Relaxed crystal structures

ZnTi4N3 (P63/mmc), relaxed in LDA:
{"group": "P6_3/mmc", "cell": {"a": 2.95, "c": 22.731}, "sites": [["Zn", "2c", "1/3", "2/3", 0.25], ["Ti", "4e", 0, 0, 0.1549], ["Ti", "4f", "1/3", "2/3", 0.054], ["N", "2a", 0, 0, 0], ["N", "4f", "1/3", "2/3", 0.6071]]}
